Relaxed structures: I4/mmm Ba4Sb2O(001) on F-43m GaAs(100)

5 cells of Ba4Sb2O(001) on 8 of GaAs(100), with [120] along [001]; the film is strained by −3.8% and −3.8% in the plane and +2.6% along its normal. The learned potential PET-MAD placed the film on the substrate, for up to three pairs of terminations. DFT then relaxed up to 6 Å on each side of the interface, with the rest of the substrate held and the rest of the film rigid, and the same atoms of each slab alone.

The interface (64 As, 60 Ba, 64 Ga, 15 O and 30 Sb atoms), relaxed in r2SCAN+rVV10:
233
Lattice="7.9899 7.9899 0 -7.9899 7.9899 0 0 0 61.44" pbc="T T F"
Ga 0.001 -0.001 6.625
Ga -3.994 3.994 6.625
Ga 3.996 3.994 6.625
Ga 0.001 7.989 6.625
As -0.006 2.286 6.72
As -0.003 5.703 6.72
As -4.001 6.281 6.72
As 3.989 6.281 6.72
As -3.998 9.698 6.72
As 3.992 9.698 6.72
As -0.006 10.276 6.72
As -0.003 13.692 6.72
Ga 1.994 1.995 8.228
Ga -2.001 5.99 8.228
Ga 1.993 5.991 8.227
Ga 5.989 5.99 8.228
Ga -2.002 9.986 8.227
Ga 1.994 9.985 8.228
Ga 5.987 9.986 8.227
Ga 1.993 13.981 8.227
As -2 3.992 9.675
As 1.999 3.991 9.674
As -5.995 7.987 9.675
As -1.996 7.986 9.674
As 1.995 7.987 9.675
As 5.994 7.986 9.674
As -2 11.982 9.675
As 1.999 11.981 9.674
Ga 0 0 11.083
Ga -3.995 3.995 11.083
Ga 0 3.995 11.083
Ga 3.995 3.995 11.083
Ga -3.995 7.99 11.083
Ga 0 7.99 11.083
Ga 3.995 7.99 11.083
Ga 0 11.985 11.083
As 0 1.998 12.495
As -3.995 5.992 12.495
As 0 5.992 12.495
As 3.995 5.992 12.495
As -3.995 9.987 12.495
As 0 9.987 12.495
As 3.995 9.987 12.495
As 0 13.982 12.495
Ga -1.998 1.998 13.907
Ga 1.997 1.997 13.907
Ga -5.992 5.992 13.907
Ga -1.998 5.992 13.907
Ga 1.998 5.992 13.907
Ga 5.992 5.992 13.907
Ga -1.997 9.987 13.907
Ga 1.998 9.987 13.907
As -1.998 3.995 15.32
As 1.998 3.995 15.32
As -5.992 7.99 15.32
As -1.998 7.99 15.32
As 1.997 7.99 15.32
As 5.992 7.99 15.32
As -1.998 11.985 15.32
As 1.997 11.985 15.32
Ga 0 0 16.732
Ga -3.995 3.995 16.732
Ga 0 3.995 16.732
Ga 3.995 3.995 16.732
Ga -3.995 7.99 16.732
Ga 0 7.99 16.732
Ga 3.995 7.99 16.732
Ga 0 11.985 16.732
As 0 1.998 18.145
As -3.995 5.992 18.145
As 0 5.992 18.145
As 3.995 5.992 18.145
As -3.995 9.987 18.145
As 0 9.987 18.145
As 3.995 9.987 18.145
As 0 13.982 18.145
Ga -1.998 1.998 19.557
Ga 1.997 1.997 19.557
Ga -5.992 5.992 19.557
Ga -1.998 5.992 19.557
Ga 1.998 5.992 19.557
Ga 5.992 5.992 19.557
Ga -1.997 9.987 19.557
Ga 1.998 9.987 19.557
As -1.998 3.995 20.97
As 1.998 3.995 20.97
As -5.992 7.99 20.97
As -1.998 7.99 20.97
As 1.997 7.99 20.97
As 5.992 7.99 20.97
As -1.998 11.985 20.97
As 1.997 11.985 20.97
Ga -3.988 4.02 22.399
Ga 0.003 3.981 22.354
Ga -3.994 7.939 22.394
Ga -0.003 8.002 22.378
Ga 3.978 8.02 22.4
Ga -3.988 11.969 22.377
Ga 0.005 12.015 22.369
Ga -0.007 15.954 22.368
As 0.043 1.979 23.737
As -0.077 5.974 23.734
As 3.941 5.996 23.8
As -3.947 9.955 23.751
As 0.006 10.023 23.755
As 0.033 13.984 23.808
As -3.998 5.967 23.871
As 3.962 10.03 23.852
Ga -5.932 10.008 25.138
Ga -1.913 1.989 25.172
Ga 1.851 5.961 25.165
Ga -1.957 9.951 25.188
Ga -1.988 13.861 25.176
Ga -1.973 5.863 25.287
Ga -5.984 6.043 25.328
Ga 1.89 10.182 25.286
Ga 4.123 7.973 26.276
As 2.02 3.978 26.575
As -1.602 7.925 26.632
As 1.852 8.03 26.611
As -2.408 11.887 26.631
As 6.382 7.921 26.674
As -5.963 8.128 26.702
As -2.21 3.826 26.756
As 1.914 12.154 26.946
Ga 0.011 3.212 27.672
Ga -3.706 8.327 27.674
Ga -0.443 12.654 27.723
Ba 0.355 9.705 28.991
Ba 3.46 3.977 29.323
Ba -1.599 5.638 29.352
Ba -6.254 6.788 29.526
Ba 4.885 8.731 29.749
Sb 0.194 2.314 30.16
Sb -1.284 13.298 30.2
Sb -3.183 8.694 30.252
Sb 1.692 6.916 30.47
Sb 3.373 11.829 30.527
O 4.981 8.574 32.474
Ba -2.256 3.041 32.93
Ba 0.94 4.602 32.947
Ba 4.108 6.187 32.928
Ba 7.365 7.783 32.91
Ba 2.517 9.399 32.892
Ba -2.218 10.995 32.932
Ba -3.847 6.2 32.991
Ba -0.648 7.804 32.975
Ba -5.465 9.428 32.967
Ba 0.992 12.543 32.974
O -6.245 7.014 33.296
O 3.382 3.787 33.369
O -1.428 5.423 33.396
O 0.116 10.187 33.462
Sb 0.152 2.209 35.484
Sb 1.75 7.003 35.484
Sb -3.044 8.601 35.484
Sb 3.348 11.797 35.484
Sb -1.446 13.395 35.484
Ba 3.347 3.806 36.116
Ba -1.447 5.404 36.116
Ba -6.241 7.002 36.116
Ba 4.945 8.6 36.116
Ba 0.151 10.198 36.116
Ba 0.149 2.209 39.022
Ba 1.747 7.003 39.022
Ba -3.047 8.6 39.022
Ba 3.345 11.796 39.022
Ba -1.449 13.394 39.022
Sb 3.346 3.805 39.655
Sb -1.448 5.403 39.655
Sb -6.241 7.001 39.655
Sb 4.944 8.599 39.655
Sb 0.15 10.197 39.655
O 0.15 2.208 42.245
Ba -2.248 3.007 42.247
Ba 0.949 4.605 42.245
Ba -3.845 6.203 42.245
Ba 4.144 6.203 42.247
O 1.748 7.002 42.245
Ba -0.65 7.801 42.247
Ba 7.341 7.8 42.245
O -3.046 8.6 42.245
Ba -5.444 9.399 42.247
Ba 2.547 9.398 42.245
Ba -2.247 10.996 42.245
O 3.346 11.796 42.245
Ba 0.948 12.595 42.247
O -1.448 13.394 42.245
Sb 3.348 3.807 44.836
Sb -1.446 5.405 44.836
Sb -6.24 7.003 44.836
Sb 4.946 8.601 44.836
Sb 0.152 10.199 44.836
Ba 0.151 2.208 45.468
Ba 1.749 7.002 45.468
Ba -3.045 8.6 45.468
Ba 3.347 11.796 45.468
Ba -1.447 13.394 45.468
Ba 3.345 3.807 48.374
Ba -1.449 5.405 48.374
Ba -6.243 7.003 48.374
Ba 4.943 8.6 48.374
Ba 0.149 10.198 48.374
Sb 0.15 2.207 49.008
Sb 1.748 7.001 49.008
Sb -3.046 8.599 49.008
Sb 3.346 11.795 49.008
Sb -1.447 13.393 49.008
Ba -2.248 3.008 51.724
Ba 0.95 4.609 51.731
Ba -3.844 6.207 51.731
Ba 4.144 6.204 51.724
Ba -0.65 7.802 51.724
Ba 7.342 7.805 51.731
Ba -5.444 9.4 51.724
Ba 2.548 9.403 51.731
Ba -2.246 11.001 51.731
Ba 0.948 12.596 51.724
O 3.35 3.811 52.181
O -1.444 5.409 52.181
O -6.238 7.007 52.181
O 4.948 8.605 52.181
O 0.154 10.203 52.181
Sb 0.151 2.212 54.211
Sb 1.749 7.006 54.211
Sb -3.045 8.604 54.211
Sb 3.347 11.8 54.211
Sb -1.447 13.398 54.211
Ba 3.349 3.81 54.833
Ba -1.445 5.408 54.833
Ba -6.239 7.006 54.833
Ba 4.947 8.604 54.833
Ba 0.153 10.202 54.833

The strained slab of I4/mmm Ba4Sb2O(001) alone (60 Ba, 15 O and 30 Sb atoms), relaxed in r2SCAN+rVV10:
105
Lattice="7.9899 7.9899 0 -7.9899 7.9899 0 0 0 38.4" pbc="T T F"
Ba 3.346 3.798 6.622
Ba -1.448 5.396 6.622
Ba -6.242 6.994 6.622
Ba 4.944 8.592 6.622
Ba 0.15 10.19 6.622
Sb 0.15 2.2 7.21
Sb 1.748 6.995 7.21
Sb -3.046 8.592 7.21
Sb 3.346 11.788 7.21
Sb -1.448 13.386 7.21
O 3.346 3.798 9.249
O -1.448 5.396 9.249
O -6.242 6.994 9.249
O 4.944 8.592 9.249
O 0.15 10.19 9.249
Ba -2.248 2.999 9.7
Ba 0.948 4.598 9.697
Ba -3.845 6.196 9.697
Ba 4.144 6.195 9.7
Ba -0.65 7.793 9.7
Ba 7.341 7.793 9.697
Ba -5.444 9.391 9.7
Ba 2.547 9.392 9.697
Ba -2.247 10.99 9.697
Ba 0.948 12.587 9.7
Sb 0.149 2.198 12.437
Sb 1.747 6.992 12.437
Sb -3.047 8.59 12.437
Sb 3.345 11.786 12.437
Sb -1.449 13.384 12.437
Ba 3.344 3.794 13.069
Ba -1.45 5.392 13.069
Ba -6.244 6.99 13.069
Ba 4.942 8.588 13.069
Ba 0.148 10.186 13.069
Ba 0.146 2.197 15.975
Ba 1.744 6.991 15.975
Ba -3.05 8.589 15.975
Ba 3.342 11.785 15.975
Ba -1.452 13.383 15.975
Sb 3.344 3.794 16.608
Sb -1.45 5.392 16.608
Sb -6.244 6.99 16.608
Sb 4.942 8.588 16.608
Sb 0.148 10.186 16.608
O 0.147 2.197 19.198
Ba -2.25 2.996 19.2
Ba 0.947 4.593 19.198
Ba -3.847 6.191 19.198
Ba 4.141 6.192 19.2
O 1.745 6.99 19.198
Ba -0.652 7.79 19.2
Ba 7.338 7.789 19.198
O -3.049 8.588 19.198
Ba -5.446 9.388 19.2
Ba 2.545 9.387 19.198
Ba -2.249 10.985 19.198
O 3.343 11.784 19.198
Ba 0.946 12.584 19.2
O -1.451 13.382 19.198
Sb 3.345 3.796 21.789
Sb -1.449 5.394 21.789
Sb -6.243 6.992 21.789
Sb 4.943 8.59 21.789
Sb 0.149 10.188 21.789
Ba 0.148 2.197 22.421
Ba 1.746 6.99 22.421
Ba -3.048 8.588 22.421
Ba 3.344 11.784 22.421
Ba -1.45 13.382 22.421
Ba 3.342 3.795 25.327
Ba -1.452 5.393 25.327
Ba -6.246 6.991 25.327
Ba 4.94 8.589 25.327
Ba 0.146 10.187 25.327
Sb 0.148 2.196 25.96
Sb 1.746 6.99 25.96
Sb -3.048 8.588 25.96
Sb 3.344 11.784 25.96
Sb -1.45 13.382 25.96
Ba -2.251 2.997 28.677
Ba 0.947 4.598 28.683
Ba -3.847 6.196 28.683
Ba 4.141 6.193 28.677
Ba -0.653 7.791 28.677
Ba 7.339 7.794 28.683
Ba -5.447 9.389 28.677
Ba 2.545 9.392 28.683
Ba -2.249 10.99 28.683
Ba 0.945 12.585 28.677
O 3.347 3.8 29.133
O -1.447 5.398 29.133
O -6.241 6.996 29.133
O 4.945 8.594 29.133
O 0.151 10.192 29.133
Sb 0.149 2.201 31.164
Sb 1.747 6.995 31.164
Sb -3.047 8.593 31.164
Sb 3.345 11.789 31.164
Sb -1.449 13.387 31.164
Ba 3.346 3.798 31.786
Ba -1.448 5.396 31.786
Ba -6.242 6.994 31.786
Ba 4.944 8.592 31.786
Ba 0.15 10.19 31.786

The interface (64 As, 60 Ba, 64 Ga, 15 O and 30 Sb atoms), relaxed in r2SCAN+rVV10:
233
Lattice="7.9899 7.9899 0 -7.9899 7.9899 0 0 0 64" pbc="T T F"
As 0.002 5.972 6.602
As -3.993 9.967 6.602
As 3.997 9.967 6.602
As 0.002 13.962 6.602
Ga -1.498 5.989 8.387
Ga 1.494 5.989 8.394
Ga -5.493 9.984 8.387
Ga -2.501 9.984 8.394
Ga 2.497 9.984 8.387
Ga 5.489 9.984 8.394
Ga -1.498 13.979 8.387
Ga 1.494 13.979 8.394
As -1.999 3.994 9.714
As 1.998 3.991 9.715
As -5.993 7.989 9.714
As -1.997 7.986 9.715
As 1.996 7.989 9.714
As 5.993 7.986 9.715
As -1.998 11.984 9.714
As 1.998 11.981 9.715
Ga 0 0.022 11.147
Ga -3.995 4.017 11.147
Ga -0.001 3.974 11.146
Ga 3.995 4.017 11.147
Ga -3.996 7.969 11.146
Ga 0 8.012 11.147
Ga 3.994 7.969 11.146
Ga -0.001 11.964 11.146
As 0 1.998 12.562
As -3.995 5.992 12.562
As 0 5.992 12.562
As 3.995 5.992 12.562
As -3.995 9.987 12.562
As 0 9.987 12.562
As 3.995 9.987 12.562
As 0 13.982 12.562
Ga -1.998 1.998 13.974
Ga 1.997 1.997 13.974
Ga -5.992 5.992 13.974
Ga -1.998 5.992 13.974
Ga 1.998 5.992 13.974
Ga 5.992 5.992 13.974
Ga -1.997 9.987 13.974
Ga 1.998 9.987 13.974
As -1.998 3.995 15.387
As 1.998 3.995 15.387
As -5.992 7.99 15.387
As -1.998 7.99 15.387
As 1.997 7.99 15.387
As 5.992 7.99 15.387
As -1.998 11.985 15.387
As 1.997 11.985 15.387
Ga 0 0 16.799
Ga -3.995 3.995 16.799
Ga 0 3.995 16.799
Ga 3.995 3.995 16.799
Ga -3.995 7.99 16.799
Ga 0 7.99 16.799
Ga 3.995 7.99 16.799
Ga 0 11.985 16.799
As 0 1.998 18.212
As -3.995 5.992 18.212
As 0 5.992 18.212
As 3.995 5.992 18.212
As -3.995 9.987 18.212
As 0 9.987 18.212
As 3.995 9.987 18.212
As 0 13.982 18.212
Ga -1.998 1.998 19.624
Ga 1.997 1.997 19.624
Ga -5.992 5.992 19.624
Ga -1.998 5.992 19.624
Ga 1.998 5.992 19.624
Ga 5.992 5.992 19.624
Ga -1.997 9.987 19.624
Ga 1.998 9.987 19.624
As -1.998 3.995 21.036
As 1.998 3.995 21.036
As -5.992 7.99 21.036
As -1.998 7.99 21.036
As 1.997 7.99 21.036
As 5.992 7.99 21.036
As -1.998 11.985 21.036
As 1.997 11.985 21.036
Ga 0 0 22.449
Ga -3.995 3.995 22.449
Ga 0 3.995 22.449
Ga 3.995 3.995 22.449
Ga -3.995 7.99 22.449
Ga 0 7.99 22.449
Ga 3.995 7.99 22.449
Ga 0 11.985 22.449
As 3.997 9.98 23.834
As -0.001 13.989 23.834
As -0.005 2.014 23.9
As -3.972 6.015 23.867
As 0.018 5.99 23.857
As 3.997 5.976 23.9
As -4.013 9.99 23.855
As -0.025 9.965 23.867
Ga -6.003 6.073 25.228
Ga 2.007 9.907 25.226
Ga 2.021 2.042 25.323
Ga 1.972 5.945 25.329
Ga -1.961 6.008 25.282
Ga -2.037 9.97 25.281
Ga 5.942 9.996 25.297
Ga -1.948 13.974 25.292
As 1.999 11.984 26.485
As -2.022 4.034 26.72
As 2.025 7.942 26.733
As -6.026 8.04 26.728
As 5.993 7.987 26.706
As -1.971 11.947 26.717
As -2 7.989 26.776
As 1.997 3.99 26.853
Ga -0.064 0.803 27.946
Ga -4.103 4.376 27.911
Ga 4.055 7.182 27.931
Ga 0.11 11.602 27.908
Ga -0.08 3.279 28.009
Ga 4.072 4.709 27.999
Ga -4.053 7.488 28.018
Ga 0.049 8.498 28.021
As -4.743 5.865 29.615
As 0.729 10.12 29.625
As -0.818 2.072 30.047
As 4.778 5.912 30.05
Ba 1.97 3.994 31.428
Ba 3.439 8.946 31.41
Ba 0.515 15.015 31.401
Ba -2.731 5.636 32.023
Ba -1.312 10.337 32.013
Sb -1.194 2.324 32.741
Sb 5.132 5.662 32.735
Sb 0.446 7.139 32.703
Sb -4.487 8.838 32.703
Sb 1.973 11.979 32.798
Ba -5.236 6.413 35.328
Ba 1.19 9.56 35.329
Ba 1.201 1.582 35.368
Ba -0.395 4.785 35.371
Ba 2.741 6.4 35.372
Ba -2.023 7.987 35.38
Ba 5.967 7.987 35.389
Ba -3.652 11.186 35.372
Ba 4.331 11.167 35.379
Ba -0.387 12.795 35.378
O -2.822 5.571 35.687
O -1.225 10.402 35.69
O 1.972 3.99 35.895
O 3.583 8.764 35.887
O 0.36 15.197 35.886
Sb -1.224 2.394 37.888
Sb 5.168 5.589 37.888
Sb 0.374 7.187 37.888
Sb -4.42 8.785 37.888
Sb 1.972 11.981 37.888
Ba 1.971 3.99 38.52
Ba -2.823 5.588 38.52
Ba 3.569 8.784 38.52
Ba -1.225 10.382 38.52
Ba 0.373 15.176 38.52
Ba -1.227 2.393 41.426
Ba 5.165 5.589 41.426
Ba 0.371 7.187 41.426
Ba -4.423 8.785 41.426
Ba 1.969 11.981 41.426
Sb 1.971 3.989 42.059
Sb -2.823 5.587 42.059
Sb 3.569 8.783 42.059
Sb -1.225 10.381 42.059
Sb 0.373 15.175 42.059
O -1.226 2.392 44.649
Ba -0.427 4.789 44.649
O 5.166 5.588 44.649
Ba -5.221 6.387 44.649
O 0.372 7.186 44.649
Ba 5.965 7.985 44.649
O -4.422 8.784 44.649
Ba 1.171 9.583 44.649
Ba -3.622 11.181 44.649
O 1.97 11.98 44.649
Ba 1.17 1.593 44.651
Ba 2.768 6.387 44.651
Ba -2.026 7.985 44.651
Ba 4.366 11.181 44.651
Ba -0.428 12.779 44.651
Sb 1.972 3.991 47.24
Sb -2.822 5.589 47.24
Sb 3.57 8.785 47.24
Sb -1.224 10.383 47.24
Sb 0.374 15.177 47.24
Ba -1.225 2.392 47.872
Ba 5.167 5.588 47.872
Ba 0.373 7.186 47.872
Ba -4.421 8.784 47.872
Ba 1.971 11.98 47.872
Ba 1.969 3.991 50.778
Ba -2.825 5.589 50.778
Ba 3.567 8.785 50.778
Ba -1.227 10.383 50.778
Ba 0.371 15.177 50.778
Sb -1.225 2.391 51.411
Sb 5.167 5.587 51.411
Sb 0.373 7.185 51.411
Sb -4.421 8.783 51.411
Sb 1.971 11.979 51.411
Ba 1.17 1.595 54.128
Ba -0.426 4.793 54.135
Ba -5.22 6.391 54.135
Ba 2.768 6.388 54.128
Ba -2.026 7.986 54.128
Ba 5.966 7.989 54.135
Ba 1.172 9.587 54.135
Ba -3.622 11.185 54.135
Ba 4.366 11.182 54.128
Ba -0.428 12.78 54.128
O 1.974 3.996 54.584
O -2.82 5.593 54.584
O 3.572 8.789 54.584
O -1.222 10.387 54.584
O 0.376 15.181 54.584
Sb -1.224 2.396 56.615
Sb 5.167 5.592 56.615
Sb 0.373 7.19 56.615
Sb -4.42 8.788 56.615
Sb 1.971 11.984 56.615
Ba 1.973 3.994 57.237
Ba -2.821 5.592 57.237
Ba 3.571 8.788 57.237
Ba -1.223 10.386 57.237
Ba 0.375 15.18 57.237
